Relaxed structures from a DFT study of the gas-phase oxidative addition Ru(dmbd)(CO)2 + H2O → RuH(dmbd)(OH)(CO)2; dmbd: 2,3-dimethylbutadiene

They can include metastable forms and fragments. Learned potentials proposed many of the starting structures.

A free molecule (8 C, 12 H, 3 O and 1 Ru atoms, singlet), relaxed in ωB97X-D3(BJ):
24
pbc="F F F"
Ru -0.598 -0.509 -1.032
C -0.922 1.622 -0.037
H -1.953 1.327 0.165
H -0.779 2.554 -0.588
C 0.177 1.03 0.547
C 1.527 1.71 0.49
H 1.472 2.614 -0.131
H 2.318 1.064 0.086
H 1.832 2.013 1.504
C 0.082 -0.31 1.173
C -1.094 -1.035 1.162
H -2.078 -0.589 0.999
H -1.07 -2.061 1.535
C 1.33 -0.919 1.771
H 1.179 -1.988 1.972
H 2.22 -0.806 1.139
H 1.543 -0.419 2.731
C 1.178 -1.009 -1.354
O 2.238 -1.366 -1.607
C -0.855 0.007 -2.828
O -1.058 0.323 -3.903
H -0.928 -1.993 -1.473
O -2.671 -0.223 -1.015
H -3.091 -1.038 -1.307

The reactants' complex (8 C, 12 H, 3 O and 1 Ru atoms, singlet), relaxed in ωB97X-D3(BJ):
24
pbc="F F F"
Ru -0.123 0.549 0.981
C 1.498 1.158 -0.186
H 2.516 1.104 0.217
H 1.31 2.106 -0.704
C 0.992 -0.079 -0.776
C 1.873 -1.292 -0.942
H 2.697 -1.268 -0.214
H 1.33 -2.238 -0.814
H 2.323 -1.295 -1.949
C -0.388 -0.054 -1.109
C -1.103 1.177 -0.847
H -2.191 1.125 -0.973
H -0.68 2.129 -1.181
C -1.133 -1.29 -1.551
H -0.736 -2.21 -1.1
H -1.071 -1.393 -2.648
H -2.197 -1.212 -1.285
C 1.008 -0.304 2.244
O 1.74 -0.81 2.971
C -0.383 2.154 1.937
O -0.427 3.202 2.41
O -2.055 -0.591 1.574
H -2.056 -0.735 2.528
H -2.744 0.067 1.417
